Relaxed structures: Pm-3m ScRh3(100) on I41/amd Mo2N(001)

5 cells of ScRh3(100) on 4 of Mo2N(001), with [02-1] along [100]; the film is strained by −2.2% and −2.2% in the plane and +2.5% along its normal. The learned potential PET-MAD placed the film on the substrate, for up to three pairs of terminations. DFT then relaxed up to 6 Å on each side of the interface, with the rest of the substrate held and the rest of the film rigid, and the same atoms of each slab alone.

The strained slab of Pm-3m ScRh3(100) alone (45 Rh and 15 Sc atoms), relaxed in r2SCAN+rVV10:
60
Lattice="8.5105 0 0 0 8.5105 0 0 0 23.04" pbc="T T F"
Rh 0.933 0.175 6.594
Rh 6.89 1.027 6.594
Rh 4.337 1.878 6.594
Rh 1.783 2.729 6.594
Rh 7.741 3.58 6.594
Rh 5.188 4.431 6.594
Rh 2.635 5.282 6.594
Rh 0.081 6.133 6.594
Rh 6.039 6.984 6.594
Rh 3.486 7.835 6.594
Sc 2.635 1.027 8.51
Sc 6.039 2.729 8.51
Sc 0.933 4.431 8.51
Sc 4.337 6.133 8.51
Sc 7.741 7.835 8.51
Rh 5.188 0.176 8.554
Rh 0.082 1.878 8.554
Rh 3.486 3.58 8.554
Rh 6.89 5.282 8.554
Rh 1.784 6.984 8.554
Rh 0.933 0.176 10.494
Rh 6.89 1.027 10.494
Rh 4.337 1.878 10.494
Rh 1.784 2.729 10.494
Rh 7.741 3.58 10.494
Rh 5.188 4.431 10.494
Rh 2.635 5.282 10.494
Rh 0.082 6.133 10.494
Rh 6.039 6.984 10.494
Rh 3.486 7.835 10.494
Rh 5.187 0.175 12.487
Sc 2.634 1.028 12.47
Rh 0.081 1.878 12.487
Sc 6.038 2.73 12.47
Rh 3.485 3.58 12.487
Sc 0.932 4.432 12.47
Rh 6.889 5.282 12.487
Sc 4.336 6.135 12.47
Rh 1.783 6.984 12.487
Sc 7.74 7.837 12.47
Rh 0.935 0.175 14.458
Rh 6.891 1.026 14.458
Rh 4.339 1.877 14.458
Rh 1.785 2.728 14.458
Rh 7.744 3.579 14.458
Rh 5.189 4.43 14.458
Rh 2.637 5.281 14.458
Rh 0.083 6.132 14.458
Rh 6.041 6.983 14.458
Rh 3.487 7.835 14.458
Rh 5.192 0.176 16.405
Sc 2.64 1.026 16.431
Rh 0.086 1.878 16.405
Sc 6.044 2.728 16.431
Rh 3.49 3.58 16.405
Sc 0.938 4.43 16.431
Rh 6.894 5.282 16.405
Sc 4.342 6.132 16.431
Rh 1.788 6.984 16.405
Sc 7.746 7.834 16.431

The interface (48 Mo, 24 N, 45 Rh and 15 Sc atoms), relaxed in r2SCAN+rVV10:
132
Lattice="8.5105 0 0 0 8.5105 0 0 0 35.84" pbc="T T F"
N 4.229 2.052 6.783
N 8.484 2.052 6.783
N 4.229 6.308 6.783
N 8.484 6.308 6.783
Mo 2.103 2.256 7.078
Mo 6.358 2.256 7.078
Mo 4.241 4.224 7.125
Mo 8.496 4.224 7.125
Mo 2.103 6.511 7.078
Mo 6.358 6.511 7.078
Mo 4.241 8.479 7.125
Mo 8.496 8.479 7.125
Mo 2.104 0.007 8.835
Mo 6.359 0.007 8.835
Mo 2.104 4.263 8.835
Mo 6.359 4.263 8.835
Mo 4.226 2.08 8.952
Mo 8.481 2.08 8.952
Mo 4.226 6.335 8.952
Mo 8.481 6.335 8.952
N 2.089 2.107 9.075
N 6.344 2.107 9.075
N 2.089 6.362 9.075
N 6.344 6.362 9.075
Mo 4.221 0.022 10.879
Mo 8.477 0.022 10.879
Mo 4.221 4.277 10.879
Mo 8.477 4.277 10.879
N 2.077 0.001 10.961
N 6.332 0.001 10.961
N 2.077 4.256 10.961
N 6.332 4.256 10.961
Mo 2.145 2.131 11.145
Mo 6.4 2.131 11.145
Mo 2.145 6.386 11.145
Mo 6.4 6.386 11.145
Mo 4.271 2.126 12.774
Mo 8.493 2.123 12.776
Mo 0.009 6.38 12.777
Mo 4.228 6.38 12.779
N 8.508 4.248 12.929
N 4.253 4.252 12.968
Mo 2.145 8.498 13.048
N 4.253 8.508 13.008
N 8.506 8.506 12.964
Mo 6.364 0 13.054
Mo 6.37 4.243 13.06
Mo 2.136 4.258 13.064
N 4.239 2.116 14.848
Mo 6.383 2.132 14.838
N 8.499 2.11 14.845
Mo 2.108 6.379 14.826
N 8.5 6.392 14.842
N 4.249 6.389 14.858
Mo 2.141 2.167 14.987
Mo 8.508 4.247 15.023
Mo 6.359 6.342 14.987
Mo 4.26 4.252 15.09
Mo 0.002 8.508 15.095
Mo 4.259 8.505 15.163
Mo 6.467 4.057 16.841
Mo 2.048 4.452 16.834
Mo 6.436 0.013 16.857
N 6.549 2.02 16.938
Mo 0.275 2.242 16.888
Mo 8.248 6.263 16.887
N 1.97 6.49 16.925
Mo 2.079 8.496 16.856
Mo 4.274 2.189 16.957
Mo 4.253 6.315 16.966
N 2.276 2.266 17.156
N 6.246 6.245 17.16
Rh 0.014 4.258 18.986
Sc 4.27 0.002 19.238
Rh 1.591 0.807 19.224
Rh 6.951 7.71 19.226
Sc 7.472 1.773 19.296
Rh 5.041 2.676 19.286
Sc 2.49 3.276 19.346
Sc 6.054 5.241 19.35
Rh 3.503 5.841 19.297
Sc 1.073 6.74 19.286
Rh 0.019 0.001 21.208
Rh 5.942 0.868 21.205
Rh 3.398 1.667 21.213
Rh 0.803 2.56 21.238
Rh 7.743 5.957 21.238
Rh 5.149 6.848 21.215
Rh 2.6 7.648 21.203
Rh 6.841 3.458 21.252
Rh 4.272 4.254 21.281
Rh 1.703 5.057 21.252
Sc 4.273 0.002 23.224
Rh 1.706 0.841 23.228
Sc 7.661 1.695 23.215
Rh 5.117 2.563 23.238
Sc 2.568 3.383 23.222
Sc 5.978 5.132 23.222
Rh 3.429 5.951 23.237
Sc 0.886 6.82 23.216
Rh 6.841 7.674 23.228
Rh 0.018 4.258 23.253
Rh 0.018 0.003 25.214
Rh 5.976 0.853 25.214
Rh 3.422 1.705 25.214
Rh 0.869 2.555 25.214
Rh 6.826 3.407 25.214
Rh 4.274 4.257 25.214
Rh 1.72 5.109 25.214
Rh 7.678 5.959 25.214
Rh 5.124 6.812 25.214
Rh 2.571 7.661 25.214
Sc 4.275 0.006 27.172
Rh 1.72 0.855 27.196
Sc 7.679 1.708 27.172
Rh 5.124 2.557 27.196
Sc 2.572 3.41 27.172
Rh 0.017 4.259 27.196
Sc 5.977 5.112 27.172
Rh 3.422 5.961 27.196
Sc 0.87 6.814 27.172
Rh 6.826 7.663 27.196
Rh 0.019 0.002 29.088
Rh 5.979 0.849 29.088
Rh 3.423 1.704 29.088
Rh 0.872 2.551 29.088
Rh 6.827 3.406 29.088
Rh 4.277 4.253 29.088
Rh 1.721 5.108 29.088
Rh 7.681 5.955 29.088
Rh 5.125 6.81 29.088
Rh 2.575 7.657 29.088

The strained slab of Pm-3m ScRh3(100) alone (45 Rh and 15 Sc atoms), relaxed in r2SCAN+rVV10:
60
Lattice="8.5105 0 0 0 8.5105 0 0 0 23.04" pbc="T T F"
Sc 4.306 0.002 6.539
Sc 7.71 1.704 6.539
Sc 2.604 3.406 6.539
Sc 6.008 5.108 6.539
Sc 0.902 6.81 6.539
Rh 1.752 0.854 6.688
Rh 5.157 2.556 6.688
Rh 0.051 4.257 6.688
Rh 3.455 5.959 6.688
Rh 6.859 7.662 6.688
Rh 0.051 0.002 8.589
Rh 6.008 0.853 8.589
Rh 3.455 1.704 8.589
Rh 0.902 2.555 8.589
Rh 6.859 3.406 8.589
Rh 4.306 4.257 8.589
Rh 1.753 5.108 8.589
Rh 7.71 5.959 8.589
Rh 5.157 6.81 8.589
Rh 2.604 7.661 8.589
Sc 4.306 0.002 10.557
Rh 1.753 0.853 10.597
Sc 7.71 1.704 10.558
Rh 5.157 2.555 10.597
Sc 2.604 3.406 10.558
Rh 0.051 4.257 10.597
Sc 6.008 5.108 10.558
Rh 3.455 5.959 10.597
Sc 0.901 6.81 10.558
Rh 6.859 7.661 10.597
Rh 0.05 0.003 12.557
Rh 6.008 0.853 12.557
Rh 3.454 1.705 12.557
Rh 0.901 2.555 12.557
Rh 6.859 3.407 12.557
Rh 4.306 4.257 12.557
Rh 1.752 5.109 12.557
Rh 7.71 5.959 12.557
Rh 5.156 6.811 12.557
Rh 2.603 7.661 12.557
Sc 4.307 0.006 14.515
Rh 1.752 0.855 14.539
Sc 7.711 1.708 14.515
Rh 5.156 2.557 14.539
Sc 2.605 3.41 14.515
Rh 0.05 4.259 14.539
Sc 6.009 5.112 14.515
Rh 3.454 5.961 14.539
Sc 0.902 6.814 14.515
Rh 6.858 7.663 14.539
Rh 0.051 0.002 16.431
Rh 6.011 0.848 16.431
Rh 3.455 1.703 16.431
Rh 0.905 2.55 16.431
Rh 6.859 3.406 16.431
Rh 4.309 4.253 16.431
Rh 1.753 5.108 16.431
Rh 7.713 5.955 16.431
Rh 5.157 6.81 16.431
Rh 2.607 7.657 16.431
